Relaxed structures from a DFT study of Ta on Ru's site at the coherent twin boundary on (10-12) in Ru (P63/mmc)

They can include metastable forms and reference structures, such as a clean host or a free molecule. Learned potentials proposed many of the starting structures, and made any amorphous part.

A guest at one site (Ru263Ta), relaxed in r2SCAN:
264
Lattice="8.1128 -6.3332 0 8.1128 6.3332 0 0 0 34.8499" pbc="T T T"
Ru 2.702 -0.397 0.461
Ru 5.409 -0.391 0.461
Ru 8.113 -0.405 0.461
Ru 10.817 -0.391 0.461
Ru 13.524 -0.397 0.461
Ru 8.113 5.907 0.453
Ru 5.378 -4.155 0.987
Ru 10.848 -4.155 0.987
Ta 8.113 -4.144 0.982
Ru 5.411 2.189 0.977
Ru 8.113 2.183 0.978
Ru 10.814 2.189 0.977
Ru 4.053 -2.136 2.025
Ru 6.74 -2.113 2.032
Ru 9.486 -2.113 2.032
Ru 12.172 -2.136 2.025
Ru 6.763 4.19 2.018
Ru 9.462 4.19 2.018
Ru 1.375 0.438 2.575
Ru 14.85 0.438 2.575
Ru 4.054 0.456 2.563
Ru 6.769 0.469 2.563
Ru 9.456 0.469 2.563
Ru 12.171 0.456 2.563
Ru 5.414 -3.859 3.617
Ru 10.811 -3.859 3.617
Ru 5.406 2.472 3.621
Ru 8.113 2.475 3.619
Ru 10.82 2.472 3.621
Ru 8.113 -3.855 3.654
Ru 2.703 -1.277 4.124
Ru 5.406 -1.27 4.129
Ru 8.113 -1.276 4.105
Ru 10.82 -1.27 4.129
Ru 13.523 -1.277 4.124
Ru 8.113 5.065 4.114
Ru 1.353 0.721 5.2
Ru 4.054 0.721 5.196
Ru 6.76 0.721 5.193
Ru 9.466 0.721 5.193
Ru 12.172 0.721 5.196
Ru 14.873 0.721 5.2
Ru 4.055 -3.03 5.724
Ru 6.752 -3.025 5.741
Ru 9.473 -3.025 5.741
Ru 12.17 -3.03 5.724
Ru 6.76 3.299 5.726
Ru 9.466 3.299 5.726
Ru 2.704 -1.04 6.702
Ru 5.408 -1.031 6.695
Ru 8.113 -1.032 6.695
Ru 10.818 -1.031 6.695
Ru 13.521 -1.04 6.702
Ru 8.113 5.298 6.694
Ru 8.113 -4.634 7.34
Ru 2.704 1.692 7.34
Ru 5.408 1.697 7.336
Ru 8.113 1.686 7.328
Ru 10.817 1.697 7.336
Ru 13.522 1.692 7.34
Ru 4.056 -2.745 8.646
Ru 6.76 -2.746 8.649
Ru 9.465 -2.746 8.649
Ru 12.17 -2.745 8.646
Ru 1.35 -0.157 8.645
Ru 4.059 -0.156 8.646
Ru 6.756 -0.156 8.646
Ru 9.469 -0.156 8.646
Ru 12.166 -0.156 8.646
Ru 14.876 -0.157 8.645
Ru 6.761 3.587 8.648
Ru 9.465 3.587 8.648
Ru 8.113 -4.637 9.956
Ru 2.703 1.694 9.957
Ru 5.409 1.696 9.954
Ru 8.113 1.692 9.956
Ru 10.817 1.696 9.954
Ru 13.522 1.694 9.957
Ru 2.704 -1.035 10.594
Ru 5.408 -1.035 10.596
Ru 8.113 -1.033 10.594
Ru 10.817 -1.035 10.596
Ru 13.521 -1.035 10.594
Ru 8.113 5.299 10.595
Ru 4.056 -3.032 11.563
Ru 6.761 -3.032 11.564
Ru 9.465 -3.032 11.564
Ru 12.169 -3.032 11.563
Ru 6.761 3.301 11.562
Ru 9.465 3.301 11.562
Ru 1.352 0.72 12.095
Ru 4.056 0.72 12.094
Ru 6.761 0.72 12.095
Ru 9.465 0.72 12.095
Ru 12.169 0.72 12.094
Ru 14.873 0.72 12.095
Ru 2.704 -1.27 13.172
Ru 5.409 -1.27 13.172
Ru 8.113 -1.27 13.173
Ru 10.817 -1.27 13.172
Ru 13.521 -1.27 13.172
Ru 8.113 5.063 13.173
Ru 5.408 -3.859 13.667
Ru 8.113 -3.859 13.666
Ru 10.817 -3.859 13.667
Ru 5.409 2.474 13.666
Ru 8.113 2.474 13.666
Ru 10.817 2.474 13.666
Ru 1.352 0.455 14.724
Ru 4.056 0.455 14.724
Ru 6.761 0.455 14.723
Ru 9.465 0.455 14.723
Ru 12.169 0.455 14.724
Ru 14.873 0.455 14.724
Ru 4.056 -2.138 15.264
Ru 6.761 -2.138 15.264
Ru 9.465 -2.138 15.264
Ru 12.169 -2.138 15.264
Ru 6.761 4.195 15.264
Ru 9.465 4.195 15.264
Ru 5.408 -4.146 16.301
Ru 8.113 -4.147 16.301
Ru 10.817 -4.146 16.301
Ru 5.409 2.187 16.301
Ru 8.113 2.187 16.301
Ru 10.817 2.187 16.301
Ru 2.704 -0.397 16.82
Ru 5.409 -0.397 16.819
Ru 8.113 -0.397 16.82
Ru 10.817 -0.397 16.819
Ru 13.521 -0.397 16.82
Ru 8.113 5.936 16.819
Ru 4.056 -2.417 17.886
Ru 6.761 -2.417 17.886
Ru 9.465 -2.417 17.886
Ru 12.169 -2.417 17.886
Ru 6.761 3.916 17.886
Ru 9.465 3.916 17.886
Ru 6.761 -5.001 18.405
Ru 9.465 -5.001 18.405
Ru 4.056 1.332 18.405
Ru 6.761 1.332 18.404
Ru 9.465 1.332 18.404
Ru 12.169 1.332 18.405
Ru 2.704 -0.676 19.441
Ru 5.409 -0.677 19.441
Ru 8.113 -0.676 19.441
Ru 10.817 -0.677 19.441
Ru 13.521 -0.676 19.441
Ru 8.113 5.656 19.441
Ru 5.409 -3.27 19.982
Ru 8.113 -3.27 19.982
Ru 10.817 -3.27 19.982
Ru 5.409 3.063 19.982
Ru 8.113 3.063 19.982
Ru 10.817 3.063 19.982
Ru 1.352 1.045 21.039
Ru 4.057 1.045 21.039
Ru 6.76 1.045 21.038
Ru 9.465 1.045 21.038
Ru 12.169 1.045 21.039
Ru 14.874 1.045 21.039
Ru 4.056 -1.544 21.533
Ru 6.761 -1.545 21.533
Ru 9.465 -1.545 21.533
Ru 12.169 -1.544 21.533
Ru 6.761 4.789 21.533
Ru 9.465 4.789 21.533
Ru 5.409 -3.535 22.611
Ru 8.113 -3.534 22.611
Ru 10.817 -3.535 22.611
Ru 5.408 2.799 22.611
Ru 8.113 2.799 22.611
Ru 10.817 2.799 22.611
Ru 8.113 -6.116 23.143
Ru 2.704 0.217 23.142
Ru 5.409 0.217 23.142
Ru 8.113 0.217 23.141
Ru 10.817 0.217 23.142
Ru 13.521 0.217 23.142
Ru 4.056 -1.78 24.111
Ru 6.76 -1.78 24.11
Ru 9.465 -1.78 24.11
Ru 12.169 -1.78 24.111
Ru 6.76 4.553 24.11
Ru 9.465 4.553 24.11
Ru 6.761 1.823 24.75
Ru 9.465 1.823 24.75
Ru 6.76 -4.51 24.751
Ru 9.465 -4.51 24.751
Ru 4.056 1.823 24.751
Ru 12.169 1.823 24.751
Ru 5.409 -2.658 26.059
Ru 8.113 -2.657 26.059
Ru 10.817 -2.658 26.059
Ru 2.704 -0.068 26.061
Ru 5.409 -0.07 26.057
Ru 8.113 -0.067 26.061
Ru 10.816 -0.07 26.057
Ru 13.522 -0.068 26.061
Ru 5.409 3.675 26.059
Ru 8.113 3.675 26.06
Ru 10.816 3.675 26.059
Ru 8.113 6.264 26.058
Ru 6.761 -4.511 27.368
Ru 9.465 -4.511 27.368
Ru 4.058 1.823 27.368
Ru 6.761 1.822 27.367
Ru 9.464 1.822 27.367
Ru 12.168 1.823 27.368
Ru 4.055 -1.783 28.007
Ru 6.761 -1.782 28.01
Ru 9.465 -1.782 28.01
Ru 12.17 -1.783 28.007
Ru 6.761 4.552 28.009
Ru 9.464 4.552 28.009
Ru 8.113 -6.117 28.977
Ru 2.707 0.216 28.973
Ru 5.409 0.214 28.978
Ru 8.113 0.217 28.975
Ru 10.817 0.214 28.978
Ru 13.518 0.216 28.973
Ru 5.409 -3.533 29.505
Ru 8.113 -3.536 29.511
Ru 10.816 -3.533 29.505
Ru 5.409 2.795 29.511
Ru 8.113 2.802 29.514
Ru 10.817 2.795 29.511
Ru 4.056 -1.547 30.582
Ru 6.761 -1.545 30.588
Ru 9.465 -1.545 30.588
Ru 12.17 -1.547 30.582
Ru 6.761 4.787 30.588
Ru 9.465 4.787 30.588
Ru 1.348 1.041 31.068
Ru 4.058 1.039 31.084
Ru 6.759 1.045 31.08
Ru 9.467 1.045 31.08
Ru 12.167 1.039 31.084
Ru 14.878 1.041 31.068
Ru 5.407 -3.273 32.135
Ru 8.113 -3.273 32.147
Ru 10.819 -3.273 32.135
Ru 5.408 3.063 32.145
Ru 8.113 3.062 32.138
Ru 10.818 3.063 32.145
Ru 2.708 -0.689 32.677
Ru 5.404 -0.674 32.678
Ru 8.113 -0.681 32.683
Ru 10.822 -0.674 32.678
Ru 13.517 -0.689 32.677
Ru 8.113 5.665 32.69
Ru 6.743 -5.012 33.695
Ru 9.482 -5.012 33.695
Ru 4.055 1.33 33.717
Ru 6.763 1.327 33.719
Ru 9.462 1.327 33.719
Ru 12.17 1.33 33.717
Ru 4.058 -2.419 34.243
Ru 6.754 -2.396 34.221
Ru 9.472 -2.396 34.221
Ru 12.167 -2.419 34.243
Ru 6.758 3.906 34.232
Ru 9.468 3.906 34.232

A guest at one site (Ru263Ta), relaxed in r2SCAN:
264
Lattice="8.1128 -6.3332 0 8.1128 6.3332 0 0 0 34.8499" pbc="T T T"
Ru 2.701 -0.4 0.464
Ru 5.376 -0.391 0.453
Ta 8.113 -0.398 0.461
Ru 10.85 -0.391 0.453
Ru 13.524 -0.4 0.464
Ru 8.113 5.938 0.464
Ru 5.407 -4.152 0.979
Ru 10.818 -4.152 0.979
Ru 8.113 -4.142 0.981
Ru 5.412 2.184 0.981
Ru 8.113 2.219 0.988
Ru 10.814 2.184 0.981
Ru 6.753 -2.164 2.041
Ru 9.473 -2.164 2.041
Ru 4.057 -2.138 2.018
Ru 12.168 -2.138 2.018
Ru 6.755 4.203 2.03
Ru 9.471 4.203 2.03
Ru 1.348 0.459 2.563
Ru 4.057 0.456 2.565
Ru 6.74 0.467 2.585
Ru 9.486 0.467 2.585
Ru 12.169 0.456 2.565
Ru 14.878 0.459 2.563
Ru 5.404 -3.862 3.627
Ru 8.113 -3.855 3.621
Ru 10.821 -3.862 3.627
Ru 5.402 2.486 3.626
Ru 8.113 2.463 3.612
Ru 10.823 2.486 3.626
Ru 2.705 -1.268 4.113
Ru 5.407 -1.268 4.121
Ru 8.113 -1.266 4.109
Ru 10.819 -1.268 4.121
Ru 13.521 -1.268 4.113
Ru 8.113 5.063 4.116
Ru 1.354 0.717 5.199
Ru 4.055 0.724 5.196
Ru 6.763 0.719 5.209
Ru 9.463 0.719 5.209
Ru 12.17 0.724 5.196
Ru 14.871 0.717 5.199
Ru 4.056 -3.031 5.734
Ru 6.762 -3.033 5.728
Ru 9.464 -3.033 5.728
Ru 12.17 -3.031 5.734
Ru 6.759 3.301 5.725
Ru 9.467 3.301 5.725
Ru 2.705 -1.033 6.694
Ru 5.408 -1.039 6.699
Ru 8.113 -1.032 6.692
Ru 10.818 -1.039 6.699
Ru 13.521 -1.033 6.694
Ru 8.113 5.293 6.691
Ru 8.113 -4.635 7.337
Ru 2.704 1.697 7.337
Ru 5.406 1.699 7.34
Ru 8.113 1.697 7.335
Ru 10.819 1.699 7.34
Ru 13.522 1.697 7.337
Ru 4.058 -2.745 8.649
Ru 6.76 -2.746 8.647
Ru 9.466 -2.746 8.647
Ru 12.168 -2.745 8.649
Ru 1.349 -0.156 8.643
Ru 4.058 -0.157 8.645
Ru 6.76 -0.157 8.645
Ru 9.465 -0.157 8.645
Ru 12.168 -0.157 8.645
Ru 14.877 -0.156 8.643
Ru 6.76 3.588 8.649
Ru 9.466 3.588 8.649
Ru 8.113 -4.639 9.953
Ru 2.704 1.693 9.957
Ru 5.409 1.694 9.955
Ru 8.113 1.694 9.954
Ru 10.817 1.694 9.955
Ru 13.521 1.693 9.957
Ru 2.704 -1.034 10.593
Ru 5.409 -1.034 10.594
Ru 8.113 -1.035 10.594
Ru 10.817 -1.034 10.594
Ru 13.522 -1.034 10.593
Ru 8.113 5.298 10.594
Ru 4.056 -3.032 11.563
Ru 6.761 -3.032 11.563
Ru 9.465 -3.032 11.563
Ru 12.169 -3.032 11.563
Ru 6.761 3.301 11.563
Ru 9.465 3.301 11.563
Ru 1.352 0.72 12.094
Ru 4.056 0.72 12.094
Ru 6.761 0.72 12.094
Ru 9.465 0.72 12.094
Ru 12.169 0.72 12.094
Ru 14.874 0.72 12.094
Ru 2.704 -1.27 13.172
Ru 5.409 -1.27 13.172
Ru 8.113 -1.27 13.172
Ru 10.817 -1.27 13.172
Ru 13.521 -1.27 13.172
Ru 8.113 5.063 13.172
Ru 5.409 -3.859 13.666
Ru 8.113 -3.859 13.666
Ru 10.817 -3.859 13.666
Ru 5.408 2.474 13.666
Ru 8.113 2.474 13.666
Ru 10.817 2.474 13.666
Ru 1.352 0.455 14.723
Ru 4.056 0.455 14.723
Ru 6.761 0.455 14.723
Ru 9.465 0.455 14.723
Ru 12.169 0.455 14.723
Ru 14.873 0.455 14.723
Ru 4.056 -2.138 15.263
Ru 6.761 -2.138 15.264
Ru 9.465 -2.138 15.264
Ru 12.169 -2.138 15.263
Ru 6.761 4.195 15.264
Ru 9.465 4.195 15.264
Ru 5.409 -4.146 16.3
Ru 8.113 -4.147 16.3
Ru 10.817 -4.146 16.3
Ru 5.409 2.187 16.3
Ru 8.113 2.187 16.3
Ru 10.817 2.187 16.3
Ru 2.704 -0.397 16.819
Ru 5.409 -0.397 16.819
Ru 8.113 -0.398 16.819
Ru 10.817 -0.397 16.819
Ru 13.521 -0.397 16.819
Ru 8.113 5.936 16.819
Ru 4.056 -2.417 17.885
Ru 6.761 -2.418 17.885
Ru 9.465 -2.418 17.885
Ru 12.169 -2.417 17.885
Ru 6.761 3.916 17.885
Ru 9.465 3.916 17.885
Ru 6.761 -5.002 18.404
Ru 9.465 -5.002 18.404
Ru 4.056 1.332 18.404
Ru 6.761 1.331 18.404
Ru 9.465 1.331 18.404
Ru 12.169 1.332 18.404
Ru 2.704 -0.677 19.441
Ru 5.409 -0.677 19.441
Ru 8.113 -0.677 19.441
Ru 10.817 -0.677 19.441
Ru 13.521 -0.677 19.441
Ru 8.113 5.656 19.441
Ru 5.409 -3.27 19.981
Ru 8.113 -3.27 19.982
Ru 10.817 -3.27 19.981
Ru 5.409 3.063 19.981
Ru 8.113 3.063 19.981
Ru 10.817 3.063 19.981
Ru 1.352 1.044 21.039
Ru 4.056 1.044 21.038
Ru 6.761 1.044 21.038
Ru 9.465 1.044 21.038
Ru 12.169 1.044 21.038
Ru 14.874 1.044 21.039
Ru 4.056 -1.545 21.533
Ru 6.761 -1.545 21.533
Ru 9.465 -1.545 21.533
Ru 12.169 -1.545 21.533
Ru 6.761 4.788 21.533
Ru 9.465 4.788 21.533
Ru 5.409 -3.535 22.611
Ru 8.113 -3.535 22.61
Ru 10.817 -3.535 22.611
Ru 5.408 2.798 22.611
Ru 8.113 2.798 22.611
Ru 10.817 2.798 22.611
Ru 8.113 -6.116 23.143
Ru 2.705 0.217 23.142
Ru 5.409 0.217 23.142
Ru 8.113 0.217 23.141
Ru 10.817 0.217 23.142
Ru 13.521 0.217 23.142
Ru 4.057 -1.781 24.11
Ru 6.761 -1.78 24.11
Ru 9.465 -1.78 24.11
Ru 12.169 -1.781 24.11
Ru 6.761 4.552 24.11
Ru 9.465 4.552 24.11
Ru 4.056 1.824 24.75
Ru 12.169 1.824 24.75
Ru 6.76 -4.51 24.75
Ru 9.466 -4.51 24.75
Ru 6.76 1.824 24.75
Ru 9.465 1.824 24.75
Ru 5.409 -2.658 26.059
Ru 8.113 -2.66 26.058
Ru 10.817 -2.658 26.059
Ru 2.704 -0.069 26.061
Ru 5.409 -0.069 26.058
Ru 8.113 -0.07 26.059
Ru 10.817 -0.069 26.058
Ru 13.522 -0.069 26.061
Ru 5.409 3.676 26.06
Ru 8.113 3.675 26.06
Ru 10.817 3.676 26.06
Ru 8.113 6.263 26.054
Ru 6.76 -4.513 27.367
Ru 9.466 -4.513 27.367
Ru 4.056 1.823 27.369
Ru 6.761 1.822 27.367
Ru 9.465 1.822 27.367
Ru 12.169 1.823 27.369
Ru 4.056 -1.782 28.01
Ru 6.761 -1.78 28.005
Ru 9.465 -1.78 28.005
Ru 12.17 -1.782 28.01
Ru 6.763 4.555 28.008
Ru 9.463 4.555 28.008
Ru 8.113 -6.11 28.985
Ru 2.704 0.217 28.977
Ru 5.408 0.218 28.973
Ru 8.113 0.216 28.976
Ru 10.818 0.218 28.973
Ru 13.522 0.217 28.977
Ru 5.408 -3.536 29.509
Ru 8.113 -3.535 29.509
Ru 10.817 -3.536 29.509
Ru 5.408 2.801 29.504
Ru 8.113 2.798 29.512
Ru 10.818 2.801 29.504
Ru 6.751 -1.553 30.579
Ru 9.475 -1.553 30.579
Ru 4.055 -1.549 30.591
Ru 12.171 -1.549 30.591
Ru 6.76 4.789 30.586
Ru 9.466 4.789 30.586
Ru 1.351 1.046 31.084
Ru 4.059 1.04 31.081
Ru 6.759 1.042 31.077
Ru 9.467 1.042 31.077
Ru 12.167 1.04 31.081
Ru 14.875 1.046 31.084
Ru 5.404 -3.273 32.127
Ru 10.822 -3.273 32.127
Ru 5.409 3.067 32.135
Ru 8.113 3.06 32.144
Ru 10.816 3.067 32.135
Ru 8.113 -3.261 32.151
Ru 8.113 -0.679 32.647
Ru 2.705 -0.677 32.681
Ru 5.413 -0.68 32.686
Ru 10.813 -0.68 32.686
Ru 13.52 -0.677 32.681
Ru 8.113 5.652 32.683
Ru 6.769 -5.017 33.72
Ru 9.457 -5.017 33.72
Ru 4.057 1.328 33.721
Ru 6.737 1.344 33.707
Ru 9.489 1.344 33.707
Ru 12.169 1.328 33.721
Ru 4.054 -2.421 34.236
Ru 6.744 -2.443 34.229
Ru 9.482 -2.443 34.229
Ru 12.172 -2.421 34.236
Ru 6.763 3.918 34.244
Ru 9.463 3.918 34.244
